Relaxed structures from a DFT study of As on N's site in GaN (P63mc)

They can include metastable forms and reference structures, such as a clean host or a free molecule. Learned potentials proposed many of the starting structures, and made any amorphous part.

A periodic cell (AsGa78N77), relaxed in HSE06:
156
Lattice="11.1438 -2.7574 5.1846 -1.592 -8.2721 10.3692 6.3679 -5.5148 -10.3692" pbc="T T T"
N 7.957 -6.435 -8.412
Ga 6.354 -7.355 -7.797
N 6.356 -7.352 -5.852
N 4.758 -4.608 -5.851
N 9.57 -7.364 -5.845
N 12.731 -7.343 -5.798
Ga 7.963 -6.467 -5.258
Ga 6.376 -9.175 -5.186
Ga 9.553 -9.191 -5.175
Ga 4.777 -6.434 -5.19
Ga 11.137 -6.429 -5.177
N 7.96 -6.49 -3.327
N 6.318 -3.651 -3.328
N 6.369 -9.193 -3.234
N 9.555 -9.199 -3.226
N 12.735 -9.191 -3.233
N 15.907 -9.199 -3.247
N 4.783 -6.43 -3.231
N 11.132 -6.428 -3.221
N 3.175 -3.675 -3.236
Ga 7.961 -4.596 -2.932
Ga 4.778 -10.106 -2.593
Ga 7.96 -10.11 -2.593
Ga 11.149 -10.117 -2.596
Ga 14.322 -10.114 -2.593
Ga 6.376 -7.353 -2.598
Ga 9.542 -7.357 -2.593
Ga 12.726 -7.353 -2.59
Ga 15.903 -7.364 -2.611
Ga 4.774 -4.588 -2.6
As 7.962 -4.596 -0.665
N 6.359 -12.869 -0.634
N 4.75 -10.14 -0.642
N 7.956 -10.118 -0.637
N 11.172 -10.141 -0.644
N 14.33 -10.11 -0.639
N 3.183 -7.352 -0.638
N 6.324 -7.434 -0.641
N 9.591 -7.439 -0.637
N 12.733 -7.355 -0.636
N 4.68 -4.589 -0.64
N 11.244 -4.588 -0.635
N 3.169 -1.833 -0.634
Ga 4.763 -11.963 0.007
Ga 11.158 -11.966 -0.005
Ga 7.947 -11.945 0
Ga 14.33 -11.946 -0.001
Ga 9.585 -9.255 -0.001
Ga 6.335 -9.247 -0.004
Ga 12.741 -9.193 -0.002
Ga 4.777 -6.431 0.003
Ga 11.139 -6.433 0.003
Ga 14.325 -6.437 -0.006
Ga 3.112 -3.676 0
Ga 1.582 -0.916 0.006
Ga 7.958 -6.717 0.105
Ga 6.122 -3.539 0.106
N 9.546 -14.699 1.948
N 11.151 -11.954 1.947
N 3.183 -9.188 1.946
N 6.362 -9.2 1.947
N 4.768 -11.954 1.958
N 7.958 -11.947 1.953
N 14.33 -11.946 1.954
N 9.564 -9.205 1.952
N 12.739 -9.194 1.953
N 7.956 -6.495 2.029
N 1.593 -6.432 1.954
N 4.777 -6.433 1.961
N 11.136 -6.433 1.959
N 3.168 -3.681 1.953
N 6.315 -3.65 2.031
N 9.599 -3.652 2.032
Ga 6.366 -12.867 2.583
Ga 9.557 -12.865 2.578
Ga 12.74 -12.868 2.59
Ga 4.77 -10.109 2.579
Ga 7.961 -10.103 2.578
Ga 11.153 -10.121 2.594
Ga 14.333 -10.107 2.593
Ga 3.182 -7.353 2.591
Ga 6.345 -7.375 2.629
Ga 9.569 -7.376 2.625
Ga 12.731 -7.356 2.585
Ga 1.582 -4.597 2.599
Ga 4.746 -4.605 2.629
Ga 7.956 -4.6 2.553
Ga 11.171 -4.605 2.626
Ga 3.187 -1.843 2.579
Ga 6.359 -1.812 2.628
N 6.371 -12.865 4.54
N 9.57 -12.875 4.523
N 12.735 -12.868 4.543
N 1.635 -10.114 4.542
N 4.786 -10.094 4.522
N 7.966 -10.09 4.523
N 11.144 -10.116 4.546
N 12.695 -7.362 4.539
N 3.188 -7.35 4.546
N 1.595 -4.589 4.55
N 7.95 -4.602 4.525
N 14.314 -15.624 4.569
N 6.356 -7.364 4.572
N 9.547 -7.36 4.567
N 4.768 -4.605 4.571
N 11.144 -4.603 4.569
Ga 4.742 -11.934 5.111
Ga 7.994 -11.929 5.114
Ga 12.728 -14.698 5.197
Ga 11.148 -11.951 5.184
Ga 14.322 -11.947 5.179
Ga 3.205 -9.186 5.186
Ga 6.374 -9.202 5.192
Ga 9.557 -9.195 5.192
Ga 12.733 -9.195 5.184
Ga 1.605 -6.425 5.187
Ga 4.773 -6.44 5.202
Ga 7.951 -6.435 5.18
Ga 11.127 -6.441 5.196
Ga 6.368 -3.678 5.179
Ga 9.536 -3.686 5.17
N 8.011 -11.922 7.044
N 12.725 -14.702 7.143
N 11.152 -11.947 7.137
N 3.186 -9.186 7.138
N 6.373 -9.208 7.148
N 9.559 -9.19 7.142
N 1.593 -6.432 7.14
N 4.778 -6.443 7.15
N 7.955 -6.437 7.137
N 11.14 -6.438 7.141
Ga 9.554 -12.858 7.776
Ga 12.741 -12.866 7.776
Ga 1.6 -10.111 7.779
Ga 4.772 -10.119 7.775
Ga 7.972 -10.119 7.778
Ga 11.149 -10.11 7.779
Ga 0.003 -7.35 7.78
Ga 3.182 -7.351 7.778
Ga 6.371 -7.365 7.781
Ga 9.548 -7.351 7.775
N 11.164 -10.101 9.735
N 4.725 -10.037 9.731
N 8.02 -10.037 9.736
N 6.379 -7.366 9.734
N 3.17 -7.324 9.729
N 9.567 -7.32 9.727
Ga 11.217 -11.942 10.375
Ga 6.373 -9.205 10.375
Ga 3.147 -9.142 10.367
Ga 9.595 -9.136 10.374
Ga 8.209 -11.812 10.478
N 11.157 -11.946 12.33
N 6.368 -9.197 12.332
N 9.559 -9.184 12.328
Ga 7.966 -10.086 12.996

A periodic cell (AsGa78N77, charge +1, net moment 1 μB), relaxed in HSE06:
156
Lattice="11.1438 -2.7574 5.1846 -1.592 -8.2721 10.3692 6.3679 -5.5148 -10.3692" pbc="T T T"
N 7.958 -6.436 -8.412
Ga 6.355 -7.356 -7.797
N 6.354 -7.355 -5.852
N 9.571 -7.367 -5.847
N 12.733 -7.342 -5.793
N 4.757 -4.604 -5.848
Ga 7.963 -6.474 -5.267
Ga 6.375 -9.178 -5.188
Ga 9.552 -9.195 -5.177
Ga 4.778 -6.433 -5.192
Ga 11.136 -6.429 -5.178
N 7.962 -6.492 -3.33
N 6.323 -3.646 -3.326
N 6.367 -9.195 -3.235
N 9.553 -9.202 -3.228
N 12.734 -9.19 -3.23
N 15.909 -9.197 -3.244
N 4.786 -6.428 -3.23
N 11.131 -6.43 -3.22
N 3.18 -3.675 -3.232
Ga 7.962 -4.599 -2.983
Ga 4.776 -10.104 -2.593
Ga 7.959 -10.112 -2.594
Ga 11.149 -10.117 -2.596
Ga 14.322 -10.112 -2.592
Ga 6.376 -7.356 -2.607
Ga 9.544 -7.364 -2.599
Ga 12.728 -7.353 -2.59
Ga 15.904 -7.363 -2.611
Ga 4.78 -4.587 -2.612
As 7.947 -4.614 -0.693
N 6.358 -12.87 -0.636
N 4.755 -10.133 -0.642
N 7.955 -10.116 -0.638
N 11.174 -10.139 -0.645
N 14.331 -10.106 -0.638
N 6.342 -7.414 -0.643
N 9.596 -7.444 -0.638
N 12.731 -7.35 -0.635
N 3.193 -7.345 -0.637
N 4.747 -4.584 -0.641
N 11.177 -4.593 -0.638
N 3.173 -1.833 -0.637
Ga 4.766 -11.96 0.009
Ga 11.157 -11.96 -0.004
Ga 7.944 -11.943 0
Ga 14.328 -11.938 0.001
Ga 9.587 -9.264 0
Ga 6.34 -9.245 -0.004
Ga 12.742 -9.193 -0.001
Ga 11.138 -6.45 0.011
Ga 4.785 -6.436 0.011
Ga 14.324 -6.439 -0.004
Ga 3.132 -3.67 0.001
Ga 1.582 -0.915 0.008
Ga 7.982 -6.745 0.126
Ga 6.12 -3.473 0.143
N 9.548 -14.699 1.948
N 11.15 -11.952 1.947
N 3.18 -9.187 1.947
N 6.362 -9.197 1.945
N 3.177 -3.682 1.949
N 4.768 -11.953 1.959
N 7.956 -11.947 1.954
N 14.33 -11.944 1.955
N 9.564 -9.205 1.953
N 12.74 -9.194 1.954
N 7.96 -6.493 2.034
N 1.592 -6.433 1.954
N 4.78 -6.433 1.963
N 11.138 -6.436 1.962
N 9.584 -3.655 2.029
N 6.324 -3.645 2.036
Ga 6.365 -12.868 2.583
Ga 9.557 -12.862 2.579
Ga 12.739 -12.859 2.594
Ga 4.769 -10.107 2.577
Ga 7.96 -10.103 2.578
Ga 11.154 -10.12 2.595
Ga 14.335 -10.105 2.592
Ga 3.18 -7.353 2.592
Ga 6.344 -7.377 2.634
Ga 9.574 -7.382 2.635
Ga 12.738 -7.36 2.586
Ga 1.585 -4.597 2.597
Ga 4.746 -4.609 2.634
Ga 7.948 -4.609 2.575
Ga 11.171 -4.616 2.634
Ga 3.189 -1.843 2.579
Ga 6.36 -1.8 2.642
N 6.369 -12.866 4.545
N 9.571 -12.874 4.525
N 12.737 -12.864 4.546
N 1.611 -10.114 4.543
N 4.777 -10.091 4.522
N 7.964 -10.088 4.524
N 11.148 -10.113 4.548
N 12.72 -7.36 4.54
N 3.183 -7.349 4.545
N 1.593 -4.591 4.547
N 7.951 -4.602 4.531
N 14.315 -15.624 4.571
N 6.358 -7.361 4.572
N 9.555 -7.359 4.571
N 4.77 -4.605 4.57
N 11.143 -4.603 4.568
Ga 4.74 -11.929 5.103
Ga 7.995 -11.926 5.103
Ga 12.729 -14.694 5.202
Ga 11.149 -11.949 5.184
Ga 14.324 -11.944 5.18
Ga 3.194 -9.183 5.183
Ga 6.369 -9.199 5.189
Ga 9.558 -9.196 5.192
Ga 12.738 -9.196 5.186
Ga 1.601 -6.426 5.186
Ga 4.771 -6.44 5.202
Ga 7.954 -6.437 5.185
Ga 11.138 -6.442 5.199
Ga 6.367 -3.677 5.186
Ga 9.537 -3.685 5.178
N 8.007 -11.92 7.044
N 12.725 -14.701 7.146
N 11.146 -11.948 7.141
N 3.18 -9.185 7.136
N 6.369 -9.203 7.147
N 9.555 -9.19 7.144
N 1.586 -6.435 7.137
N 4.776 -6.442 7.148
N 7.956 -6.435 7.139
N 11.143 -6.438 7.141
Ga 9.549 -12.861 7.758
Ga 12.738 -12.866 7.773
Ga 1.597 -10.11 7.776
Ga 4.769 -10.109 7.766
Ga 7.967 -10.113 7.763
Ga 11.147 -10.109 7.775
Ga -0.001 -7.35 7.781
Ga 6.37 -7.358 7.778
Ga 3.179 -7.347 7.776
Ga 9.548 -7.348 7.772
N 11.149 -10.106 9.734
N 4.728 -10.02 9.728
N 7.995 -10.048 9.731
N 6.38 -7.357 9.732
N 3.169 -7.317 9.727
N 9.56 -7.323 9.725
Ga 11.204 -11.938 10.376
Ga 6.364 -9.178 10.381
Ga 3.139 -9.126 10.368
Ga 9.594 -9.128 10.375
Ga 8.245 -11.756 10.524
N 11.144 -11.949 12.325
N 6.366 -9.192 12.334
N 9.551 -9.188 12.325
Ga 7.957 -10.073 13.008

A periodic cell (AsGa78N77), relaxed in HSE06:
156
Lattice="11.1438 -2.7574 5.1846 -1.592 -8.2721 10.3692 6.3679 -5.5148 -10.3692" pbc="T T T"
N 7.957 -6.433 -8.412
Ga 6.355 -7.354 -7.798
N 6.357 -7.351 -5.852
N 4.758 -4.606 -5.851
N 9.571 -7.363 -5.845
N 12.732 -7.342 -5.799
Ga 7.963 -6.465 -5.259
Ga 6.377 -9.173 -5.187
Ga 9.553 -9.19 -5.176
Ga 4.778 -6.432 -5.191
Ga 11.138 -6.427 -5.178
N 7.961 -6.488 -3.328
N 6.318 -3.649 -3.328
N 6.369 -9.191 -3.234
N 9.555 -9.197 -3.227
N 12.735 -9.189 -3.233
N 15.908 -9.197 -3.247
N 4.783 -6.428 -3.231
N 11.133 -6.427 -3.222
N 3.176 -3.673 -3.236
Ga 7.961 -4.594 -2.933
Ga 4.778 -10.104 -2.593
Ga 7.96 -10.109 -2.593
Ga 11.15 -10.115 -2.596
Ga 14.323 -10.112 -2.594
Ga 6.376 -7.352 -2.599
Ga 9.543 -7.356 -2.594
Ga 12.727 -7.351 -2.59
Ga 15.904 -7.362 -2.612
Ga 4.774 -4.586 -2.6
As 7.963 -4.594 -0.666
N 6.359 -12.867 -0.635
N 4.751 -10.138 -0.642
N 7.956 -10.116 -0.638
N 11.172 -10.139 -0.645
N 14.331 -10.109 -0.639
N 3.183 -7.351 -0.639
N 6.325 -7.432 -0.642
N 9.592 -7.437 -0.637
N 12.733 -7.353 -0.636
N 4.68 -4.587 -0.641
N 11.245 -4.586 -0.636
N 3.169 -1.831 -0.635
Ga 4.763 -11.961 0.006
Ga 11.159 -11.965 -0.006
Ga 7.948 -11.944 -0.001
Ga 14.33 -11.945 -0.001
Ga 9.586 -9.253 -0.002
Ga 6.336 -9.245 -0.004
Ga 12.742 -9.192 -0.002
Ga 4.778 -6.43 0.003
Ga 11.139 -6.431 0.003
Ga 14.326 -6.435 -0.006
Ga 3.113 -3.674 0
Ga 1.583 -0.914 0.006
Ga 7.958 -6.716 0.104
Ga 6.122 -3.538 0.105
N 9.547 -14.698 1.948
N 11.151 -11.953 1.947
N 3.183 -9.186 1.945
N 6.362 -9.199 1.946
N 4.768 -11.952 1.957
N 7.958 -11.945 1.953
N 14.331 -11.945 1.954
N 9.565 -9.204 1.952
N 12.739 -9.193 1.952
N 7.957 -6.493 2.029
N 1.594 -6.43 1.953
N 4.778 -6.432 1.96
N 11.137 -6.432 1.959
N 3.168 -3.679 1.953
N 9.599 -3.65 2.032
N 6.316 -3.648 2.03
Ga 6.366 -12.866 2.583
Ga 9.558 -12.864 2.578
Ga 12.741 -12.867 2.59
Ga 4.771 -10.107 2.578
Ga 7.961 -10.101 2.577
Ga 11.154 -10.119 2.593
Ga 14.334 -10.106 2.592
Ga 3.182 -7.351 2.59
Ga 6.345 -7.373 2.628
Ga 9.57 -7.374 2.625
Ga 12.732 -7.355 2.585
Ga 1.583 -4.595 2.598
Ga 4.746 -4.604 2.628
Ga 7.956 -4.598 2.552
Ga 11.172 -4.603 2.626
Ga 3.188 -1.841 2.579
Ga 6.36 -1.811 2.628
N 6.372 -12.863 4.54
N 9.571 -12.873 4.522
N 12.736 -12.866 4.543
N 1.635 -10.112 4.542
N 4.786 -10.093 4.522
N 7.967 -10.089 4.522
N 11.145 -10.114 4.546
N 12.696 -7.36 4.538
N 3.188 -7.348 4.545
N 1.595 -4.587 4.549
N 7.951 -4.601 4.524
N 14.315 -15.623 4.568
N 6.356 -7.362 4.571
N 9.548 -7.358 4.567
N 4.769 -4.603 4.571
N 11.144 -4.602 4.569
Ga 4.742 -11.932 5.11
Ga 7.995 -11.927 5.113
Ga 12.729 -14.697 5.196
Ga 11.149 -11.949 5.184
Ga 14.323 -11.946 5.178
Ga 3.205 -9.184 5.185
Ga 6.374 -9.2 5.192
Ga 9.557 -9.194 5.192
Ga 12.733 -9.194 5.183
Ga 1.605 -6.423 5.187
Ga 4.773 -6.438 5.202
Ga 7.951 -6.433 5.179
Ga 11.127 -6.439 5.196
Ga 6.368 -3.677 5.179
Ga 9.536 -3.684 5.169
N 8.011 -11.921 7.044
N 12.726 -14.7 7.143
N 11.153 -11.945 7.136
N 3.186 -9.185 7.137
N 6.373 -9.206 7.148
N 9.559 -9.188 7.142
N 1.594 -6.431 7.139
N 4.779 -6.442 7.149
N 7.955 -6.435 7.137
N 11.14 -6.436 7.141
Ga 9.555 -12.856 7.775
Ga 12.741 -12.864 7.776
Ga 1.6 -10.11 7.778
Ga 4.772 -10.117 7.774
Ga 7.973 -10.117 7.778
Ga 11.149 -10.108 7.778
Ga 6.372 -7.363 7.78
Ga 0.004 -7.349 7.78
Ga 3.183 -7.349 7.778
Ga 9.549 -7.349 7.775
N 11.164 -10.099 9.735
N 4.726 -10.035 9.731
N 8.02 -10.035 9.735
N 6.38 -7.364 9.733
N 3.171 -7.322 9.729
N 9.567 -7.318 9.727
Ga 11.218 -11.94 10.374
Ga 6.374 -9.203 10.374
Ga 3.147 -9.14 10.367
Ga 9.595 -9.135 10.373
Ga 8.209 -11.81 10.477
N 11.157 -11.944 12.329
N 6.368 -9.196 12.331
N 9.56 -9.182 12.328
Ga 7.967 -10.084 12.995
